Relaxed surfaces of ScPtAl (Pnma)

Miller indices refer to the conventional cell with roughly a = 6.5 Å, b = 4.3 Å, c = 7.6 Å. A slab's termination, or an adsorbate's site, needn't be the most stable one. Unless it was free, the lattice is the bulk crystal's, which may come from another functional.

A (112) slab (16 Al, 16 Pt and 16 Sc atoms), relaxed in r2SCAN:
48
Lattice="7.76 0 0 -2.9733 10.3987 0 0 0 24.1235" pbc="T T F"
Al 1.786 7.265 7.546
Pt 0.042 5.406 7.732
Pt 2.79 2.72 7.787
Sc 5.065 4.586 7.872
Sc 3.918 9.575 8.015
Al 2.224 0.277 8.084
Al 4.93 1.455 8.143
Sc 0.048 2.635 8.374
Sc -1.116 7.618 8.542
Pt 3.922 6.861 8.733
Pt 1.28 9.411 8.778
Al 2.211 4.858 8.885
Pt 0.471 0.334 10.017
Al -0.554 5.005 10.084
Pt 5.565 3.044 10.195
Sc 2.821 2.206 10.369
Sc 1.618 7.217 10.601
Al 4.56 8.316 10.694
Al -0.4 9.498 10.764
Sc 5.511 0.174 10.941
Sc 4.285 5.25 11.158
Pt 1.525 4.411 11.374
Pt -1.132 7.072 11.415
Al -0.093 2.373 11.473
Pt 3.262 0.53 12.749
Al 4.88 2.568 12.651
Pt 2.945 8.268 12.708
Sc -2.472 10.09 12.965
Sc -0.724 4.767 13.182
Al 2.213 5.841 13.359
Al 5.013 7.024 13.429
Sc 0.196 8.122 13.522
Sc 1.966 2.735 13.755
Pt 6.982 1.897 13.928
Al 2.367 10.334 14.04
Pt 4.316 4.607 14.106
Al 2.575 0.083 15.239
Pt 0.533 5.929 15.345
Pt -2.109 8.478 15.39
Sc 2.929 7.721 15.582
Sc 4.739 2.305 15.75
Al -0.143 3.486 15.981
Al 2.563 4.664 16.039
Sc 5.655 5.764 16.108
Sc 7.481 0.355 16.252
Pt 1.997 2.221 16.336
Pt 1.771 9.934 16.391
Al 0.027 8.075 16.577

A (210) slab (16 Al, 16 Pt and 16 Sc atoms), relaxed in r2SCAN:
48
Lattice="7.5337 0 0 0 10.7673 0 0 0 24.0672" pbc="T T F"
Pt 0.963 0.382 7.706
Pt 2.804 5.765 7.706
Sc 2.367 2.833 7.769
Sc 1.4 8.217 7.769
Al 0.393 5.158 8.03
Al 3.374 10.541 8.03
Al 6.953 2.383 8.16
Al 4.348 7.767 8.16
Sc 5.11 4.77 8.704
Sc 6.191 10.154 8.704
Pt 4.593 1.867 8.853
Pt 6.707 7.25 8.853
Pt 0.874 3.626 10.051
Pt 2.893 9.009 10.051
Sc 1.36 0.788 10.226
Sc 2.407 6.172 10.226
Al 3.301 3.178 10.626
Al 0.466 8.562 10.626
Al 4.24 0.304 10.858
Al 7.061 5.687 10.858
Sc 6.152 2.695 11.241
Sc 5.149 8.079 11.241
Pt 4.625 5.233 11.451
Pt 6.675 10.617 11.451
Pt 2.908 1.666 12.617
Pt 0.859 7.05 12.617
Sc 1.382 4.204 12.826
Sc 2.385 9.588 12.826
Al 0.473 1.212 13.209
Al 3.294 6.596 13.209
Al 4.232 3.722 13.441
Al 7.068 9.105 13.441
Sc 5.127 0.728 13.842
Sc 6.174 6.111 13.842
Pt 6.66 3.274 14.016
Pt 4.64 8.657 14.016
Pt 2.94 5.033 15.214
Pt 0.827 10.417 15.214
Sc 2.424 2.13 15.364
Sc 1.343 7.513 15.364
Al 0.581 4.517 15.907
Al 3.186 9.9 15.907
Al 7.141 1.742 16.037
Al 4.16 7.126 16.037
Sc 5.167 4.066 16.298
Sc 6.134 9.45 16.298
Pt 4.73 1.134 16.362
Pt 6.571 6.518 16.362

A (101) slab (12 Al, 12 Pt and 12 Sc atoms), relaxed in r2SCAN:
36
Lattice="4.3096 0 0 0 9.9197 0 0 0 28.1598" pbc="T T F"
Sc 3.232 9.465 7.635
Pt 1.077 7.475 7.662
Sc 1.077 4.769 7.857
Al 3.232 2.498 8.061
Pt 1.077 1.19 8.42
Al 3.232 6.764 8.678
Pt 3.232 4.442 9.654
Al 1.077 8.903 9.668
Al 1.077 3.055 10.206
Sc 3.232 0.958 10.601
Sc 1.077 6.094 10.844
Pt 3.232 8.159 10.86
Pt 1.077 1.725 12.38
Sc 3.232 3.782 12.389
Sc 1.077 8.934 12.681
Al 3.232 6.779 12.993
Pt 1.077 5.426 13.457
Al 3.232 1.084 13.65
Al 1.077 3.114 14.51
Pt 3.232 8.692 14.703
Al 1.077 7.339 15.167
Sc 3.232 5.184 15.478
Sc 1.077 0.417 15.771
Pt 3.232 2.473 15.779
Pt 1.077 5.959 17.3
Sc 3.232 8.024 17.316
Sc 1.077 3.24 17.559
Al 3.232 1.143 17.953
Al 3.232 5.215 18.492
Pt 1.077 9.676 18.505
Al 1.077 7.354 19.482
Pt 3.232 3.009 19.74
Al 1.077 1.7 20.099
Sc 3.232 9.349 20.303
Sc 1.077 4.653 20.525
Pt 3.232 6.643 20.498

A (211) slab (20 Al, 20 Pt and 20 Sc atoms), relaxed in r2SCAN:
60
Lattice="8.6792 0 0 -4.2797 9.8802 0 0 0 26.5644" pbc="T T F"
Al 7.427 0.14 7.67
Sc 5.026 7.746 8.202
Pt 1.096 5.04 8.269
Pt 5.539 4.989 8.292
Al -1.054 6.332 8.267
Sc 2.803 2.576 8.409
Al -1.18 9.379 8.371
Sc -0.862 3.165 8.535
Pt 0.896 0.744 8.746
Pt 5.243 0.885 8.652
Sc 1.414 7.905 8.707
Al 3.315 5.434 9.307
Al 5.243 3.065 9.927
Pt -0.899 7.801 10.443
Pt 3.438 7.718 10.479
Sc 7.128 0.659 10.589
Al 0.956 2.233 10.816
Sc 0.625 5.345 10.799
Sc 5.839 5.897 10.834
Al -3.109 9.092 10.788
Sc 3.674 0.775 11.096
Pt 3.047 3.641 11.113
Pt -1.278 3.483 11.269
Al 1.239 8.207 11.778
Al 3.154 5.924 12.316
Pt 1.28 0.727 12.852
Pt 5.618 0.605 12.998
Sc 5 3.446 13.021
Sc -1.482 8.185 13.237
Al 7.746 1.962 13.28
Al -1.206 5.086 13.284
Sc 3.742 8.743 13.327
Sc 1.539 3.602 13.544
Pt 0.921 6.443 13.566
Pt 5.26 6.321 13.713
Al 3.386 1.123 14.249
Al 1.021 8.721 14.786
Pt -0.861 3.565 15.295
Pt 3.493 3.407 15.451
Sc 2.865 6.273 15.469
Sc 0.7 1.151 15.73
Al 5.584 4.815 15.748
Sc 5.914 1.703 15.766
Al -3.311 7.836 15.776
Sc -0.589 6.388 15.976
Pt 3.159 9.126 16.121
Pt -1.178 9.21 16.085
Al 1.296 3.983 16.637
Al 3.224 1.613 17.257
Pt 5.644 6.303 17.818
Pt 1.296 6.162 17.912
Sc 0.845 9.023 17.858
Sc -1.278 3.883 18.03
Sc 3.737 4.472 18.155
Al 3.44 7.549 18.193
Al 7.594 0.716 18.297
Pt 5.444 2.008 18.295
Pt 1 2.058 18.272
Sc -2.767 9.182 18.362
Al -0.888 6.908 18.894

A (011) slab (12 Al, 12 Pt and 12 Sc atoms), relaxed in r2SCAN:
36
Lattice="6.4533 0 0 0 8.6792 0 0 0 25.6235" pbc="T T F"
Sc 3.641 3.652 7.698
Sc 6.039 7.991 7.698
Al 2.324 0.834 8.354
Al 0.903 5.173 8.354
Pt 4.691 1.318 8.708
Pt 4.989 5.658 8.708
Pt 1.64 3.046 9.505
Pt 1.586 7.385 9.505
Al 5.613 3.387 9.824
Al 4.067 7.726 9.824
Sc 0.155 0.646 10.668
Sc 3.072 4.986 10.668
Sc 3.432 1.584 11.236
Sc 6.248 5.924 11.236
Al 0.963 3.13 12.058
Al 2.264 7.47 12.058
Pt 4.946 3.515 12.362
Pt 4.734 7.855 12.362
Pt 1.507 0.884 13.261
Pt 1.72 5.224 13.261
Al 5.491 1.269 13.565
Al 4.189 5.609 13.565
Sc 3.021 2.815 14.387
Sc 0.206 7.155 14.387
Sc 6.298 3.753 14.955
Sc 3.382 8.093 14.955
Al 0.84 1.013 15.8
Al 2.386 5.352 15.8
Pt 4.813 1.354 16.118
Pt 4.867 5.694 16.118
Pt 1.762 3.081 16.915
Pt 1.465 7.421 16.915
Al 4.13 3.566 17.269
Al 5.55 7.905 17.269
Sc 2.812 0.748 17.926
Sc 0.414 5.087 17.926

A (213) slab (24 Al, 24 Pt and 24 Sc atoms), relaxed in r2SCAN:
72
Lattice="10.7673 0 0 -0.4179 10.8074 0 0 0 25.9572" pbc="T T F"
Pt 10.412 3.52 7.629
Al 1.676 4.888 7.911
Pt 1.467 0.192 8.092
Sc 9.514 0.725 8.141
Al -0.161 8.796 8.145
Sc 9.552 5.913 8.326
Sc 4.069 1.463 8.791
Al 2.671 9.264 8.877
Sc 4.001 6.592 8.994
Pt 1.298 7.057 9.131
Al 1.192 2.392 9.151
Pt 6.941 1.623 9.273
Pt 3.272 3.918 9.528
Pt 8.484 9.181 9.476
Al 8.949 3.192 9.569
Al 7.112 7.058 9.756
Sc 5.701 9.749 9.792
Sc 6.08 4.073 9.975
Sc 0.296 10.447 10.579
Al 10.016 7.541 10.716
Al 8.521 0.47 10.904
Sc 0.674 4.83 10.855
Pt 8.61 5.332 10.885
Pt 3.148 10.64 11.062
Pt 10.524 2.101 11.278
Pt 5.067 7.385 11.295
Al 5.621 1.361 11.391
Sc 2.234 7.844 11.614
Al 3.702 5.199 11.653
Sc 2.624 2.252 11.83
Sc 7.669 8.582 12.279
Sc 8.088 2.97 12.542
Al 6.604 5.693 12.457
Pt 5.21 3.478 12.698
Al 4.685 9.464 12.704
Pt -0.239 8.745 12.902
Pt 7.139 0.21 13.055
Pt 1.689 5.478 13.259
Al 1.797 10.299 13.253
Sc 9.578 5.986 13.415
Al 0.295 3.262 13.5
Sc 9.997 0.373 13.678
Sc 4.275 6.703 14.128
Sc 4.666 1.112 14.344
Al 3.198 3.756 14.304
Al 1.279 7.594 14.567
Pt 1.833 1.57 14.662
Pt 7.142 6.855 14.679
Pt 3.333 9.123 14.895
Pt 9.056 3.624 15.072
Sc 6.225 4.125 15.102
Al 9.146 8.486 15.053
Al 7.651 1.415 15.241
Sc 6.186 9.315 15.378
Sc 0.819 4.882 15.982
Al 10.554 1.897 16.201
Sc 0.78 10.014 16.166
Pt 3.627 5.037 16.429
Al 8.718 5.763 16.388
Pt 8.765 10.581 16.481
Pt -0.041 7.333 16.684
Pt 5.602 1.898 16.826
Al 5.707 6.563 16.806
Sc 2.898 2.364 16.963
Al 3.811 10.499 17.08
Sc 2.831 7.492 17.166
Sc 8.115 3.042 17.631
Al 7.06 0.16 17.813
Sc 8.152 8.231 17.816
Pt 5.433 8.763 17.865
Al 5.224 4.068 18.046
Pt 7.255 5.436 18.328

A (001) slab (8 Al, 8 Pt and 8 Sc atoms), relaxed in r2SCAN:
24
Lattice="4.3096 0 0 0 6.4533 0 0 0 28.9628" pbc="T T F"
Sc 3.232 6.23 7.638
Pt 1.077 1.53 8.065
Al 1.077 4.102 8.355
Al 3.232 2.322 9.147
Pt 3.232 4.724 9.769
Sc 1.077 0.14 10.209
Sc 1.077 3.434 11.268
Pt 3.232 1.6 11.669
Al 3.232 5.561 12.163
Al 1.077 1.004 13.041
Pt 1.077 4.978 13.5
Sc 3.232 3.097 13.933
Sc 3.232 6.324 15.03
Pt 1.077 1.751 15.463
Al 1.077 4.231 15.922
Al 3.232 2.334 16.8
Pt 3.232 4.826 17.294
Sc 1.077 0.207 17.695
Sc 1.077 3.367 18.753
Pt 3.232 1.498 19.194
Al 3.232 5.548 19.815
Al 1.077 0.875 20.608
Pt 1.077 4.756 20.898
Sc 3.232 3.003 21.325

A (212) slab (20 Al, 20 Pt and 20 Sc atoms), relaxed in r2SCAN:
60
Lattice="9.9197 0 0 4.1982 9.9151 0 0 0 25.5311" pbc="T T F"
Sc 10.335 1.282 7.73
Pt 12.985 8.882 7.734
Al 7.249 0.855 8.245
Al 5.411 8.341 8.229
Sc 3.257 6.001 8.262
Al 3.102 0.654 8.527
Pt 2.482 3.146 8.644
Pt 5.884 5.888 8.651
Sc 5.111 2.998 8.891
Al 10.924 7.926 8.88
Pt 5.316 0.074 9.535
Pt 8.704 2.522 9.497
Sc 8.003 7.62 9.453
Sc 10.363 4.87 9.664
Al 7.376 4.556 10.16
Sc 13.219 9.538 10.303
Al 1.097 2.012 10.466
Pt 6.033 9.443 10.521
Al 3.112 4.306 10.78
Pt 12.377 6.809 10.767
Al 6.805 1.656 10.993
Sc 5.157 6.681 11.019
Sc 3.814 1.342 11.576
Pt 8.701 6.206 11.635
Pt 5.433 3.756 11.652
Sc 10.299 8.636 11.842
Sc 8.961 3.302 12.357
Al 7.32 8.303 12.405
Pt 1.783 3.187 12.633
Al 11.014 5.67 12.564
Pt 8.137 0.559 12.898
Al 13.023 7.991 12.967
Al 6.798 5.358 13.126
Sc 0.959 0.444 13.174
Sc 3.819 5.025 13.689
Pt 5.417 7.455 13.896
Pt 8.685 9.905 13.879
Sc 6.106 2.404 13.955
Al 3.114 2.09 14.538
Sc 8.961 6.981 14.512
Pt 11.66 6.853 14.764
Al 11.006 9.355 14.751
Pt 8.085 4.218 15.01
Al 8.823 1.734 15.065
Sc 10.819 4.123 15.228
Al 6.742 9.105 15.371
Sc 3.755 8.792 15.867
Pt 1.215 1.224 16.034
Pt 4.603 3.672 15.996
Sc 6.115 6.041 16.078
Sc 4.808 0.749 16.64
Al 3.194 5.736 16.651
Pt 7.438 0.601 16.887
Pt 8.234 7.773 16.88
Al 6.818 3.092 17.004
Al 2.671 2.891 17.286
Al 8.707 5.32 17.302
Sc 10.861 7.66 17.27
Sc 9.504 2.464 17.801
Pt 11.053 4.779 17.797

A (010) slab (12 Al, 12 Pt and 12 Sc atoms), relaxed in r2SCAN:
36
Lattice="6.4533 0 0 0 7.5337 0 0 0 25.6739" pbc="T T F"
Al 2.395 0.425 7.397
Al 5.621 3.342 7.397
Pt 4.806 0.96 7.612
Pt 1.579 2.807 7.612
Sc 3.082 5.045 7.573
Sc 6.309 6.255 7.573
Sc 0.207 1.375 9.591
Sc 3.433 2.392 9.591
Al 0.974 4.228 9.624
Pt 4.935 4.658 9.59
Pt 1.708 6.642 9.59
Al 4.201 7.073 9.624
Al 2.267 0.461 11.757
Pt 4.766 0.877 11.769
Pt 1.539 2.89 11.769
Al 5.494 3.306 11.757
Sc 3.048 5.136 11.758
Sc 6.274 6.164 11.758
Sc 0.179 1.369 13.916
Sc 3.406 2.398 13.916
Al 0.96 4.227 13.917
Pt 4.914 4.644 13.905
Pt 1.687 6.657 13.905
Al 4.186 7.073 13.917
Al 2.253 0.461 16.05
Pt 4.745 0.892 16.084
Pt 1.519 2.875 16.084
Al 5.479 3.306 16.05
Sc 3.02 5.142 16.083
Sc 6.246 6.159 16.083
Sc 0.144 1.278 18.101
Sc 3.371 2.488 18.101
Pt 4.874 4.727 18.062
Pt 1.647 6.574 18.062
Al 0.832 4.192 18.277
Al 4.058 7.109 18.277

A (100) slab (8 Al, 8 Pt and 8 Sc atoms), relaxed in r2SCAN:
24
Lattice="4.3096 0 0 0 7.5337 0 0 0 27.4726" pbc="T T F"
Sc 1.077 5.134 7.728
Al 1.077 0.47 8.381
Pt 3.232 6.551 8.731
Pt 1.077 2.866 9.099
Al 3.232 4.172 9.548
Sc 3.232 1.331 10.268
Sc 1.077 6.084 10.697
Al 1.077 3.264 11.554
Pt 1.077 0.806 12.147
Pt 3.232 4.605 12.059
Al 3.232 7.042 12.795
Sc 3.232 2.357 13.57
Sc 1.077 5.176 13.902
Al 1.077 0.492 14.678
Pt 3.232 6.728 15.326
Pt 1.077 2.929 15.414
Al 3.232 4.27 15.919
Sc 3.232 1.45 16.776
Sc 1.077 6.203 17.204
Al 1.077 3.361 17.924
Pt 3.232 4.667 18.374
Pt 1.077 0.983 18.741
Al 3.232 7.064 19.092
Sc 3.232 2.4 19.744

A (113) slab (20 Al, 20 Pt and 20 Sc atoms), relaxed in r2SCAN with the first 24 atoms held:
60
Lattice="7.76 0 0 -0.5799 13.1284 0 0 0 25.1324" pbc="T T F"
Al 2.312 10.217 10.631
Sc 4.617 2.027 10.656
Pt 0.519 5.558 10.926
Pt 3.977 12.194 10.876
Sc 6.721 13.111 10.861
Al 7.551 3.068 11.041
Al 2.602 4.19 11.398
Pt 1.874 1.7 11.513
Sc 2.853 7.275 11.578
Pt 5.596 8.192 11.563
Sc 5.536 5.231 11.783
Al 7.261 10.17 11.808
Al -0.081 7.282 12.688
Sc 1.644 12.22 12.712
Pt 1.584 9.259 12.932
Sc 4.327 10.176 12.918
Pt 5.886 2.623 12.983
Al 5.158 0.133 13.098
Al 0.209 1.255 13.455
Sc 0.46 4.34 13.634
Pt 3.203 5.257 13.62
Pt 6.661 11.894 13.569
Sc 3.143 2.296 13.84
Al 4.868 7.235 13.864
Sc 0.416 0.038 7.639
Pt 3.089 0.776 7.612
Al 4.807 2.656 7.743
Sc 2.46 11.063 7.867
Al 4.701 13.059 8.536
Sc 6.932 4.852 8.725
Pt 6.953 2.043 8.803
Sc 1.915 2.854 8.805
Al 2.26 5.984 8.966
Pt 2.916 8.51 8.993
Al 4.949 7.1 9.247
Pt 4.281 4.561 9.4
Sc 5.261 10.208 9.485
Pt 0.195 11.134 9.48
Sc 0.2 8.2 9.735
Al 1.879 13.083 9.836
Al 5.297 4.36 14.711
Sc 7.059 9.337 14.704
Sc 1.948 7.208 14.93
Pt 6.919 6.331 14.98
Pt 2.963 12.82 15.085
Al 2.401 10.304 15.21
Al 5.019 11.417 15.583
Sc 5.881 1.409 15.705
Pt 0.817 2.262 15.696
Pt 4.469 8.872 15.746
Sc 0.291 12.467 15.836
Al 2.473 4.285 15.964
Al 2.949 1.536 16.738
Pt 4.666 3.423 16.887
Sc 4.58 6.275 16.866
Pt 0.602 9.829 16.893
Sc 7.368 4.32 16.954
Al 7.388 7.521 17.181
Pt 1.804 6.246 17.367
Al 2.669 8.581 17.443

A (110) slab (12 Al, 12 Pt and 12 Sc atoms), relaxed in r2SCAN:
36
Lattice="7.5337 0 0 0 7.76 0 0 0 25.7398" pbc="T T F"
Pt 1.029 1.039 7.812
Al 3.368 0.144 8.015
Sc 6.262 7.577 8.444
Sc 2.471 3.221 8.581
Al 7.013 2.71 8.857
Pt 2.883 5.88 9.295
Pt 4.665 1.931 9.371
Al 0.457 5.317 9.58
Sc 5.14 4.659 10.122
Sc 1.397 0.533 10.314
Al 4.247 7.574 10.758
Pt 0.877 3.277 11.032
Pt 6.695 6.964 11.08
Al 3.302 2.618 11.453
Sc 6.166 1.973 11.881
Sc 2.377 5.549 12.054
Al 7.054 4.884 12.523
Pt 2.92 0.518 12.833
Pt 4.614 4.268 12.906
Al 0.48 7.662 13.217
Sc 5.156 6.997 13.686
Sc 1.368 2.814 13.858
Al 4.232 2.168 14.287
Pt 6.656 1.51 14.707
Pt 0.838 5.583 14.66
Al 3.287 4.973 14.982
Sc 6.137 4.254 15.426
Sc 2.394 0.128 15.618
Al 7.077 7.23 16.159
Pt 2.869 2.855 16.369
Pt 4.65 6.667 16.445
Al 0.521 2.077 16.882
Sc 5.063 1.566 17.159
Sc 1.271 4.97 17.296
Al 4.166 4.643 17.725
Pt 6.505 3.748 17.928
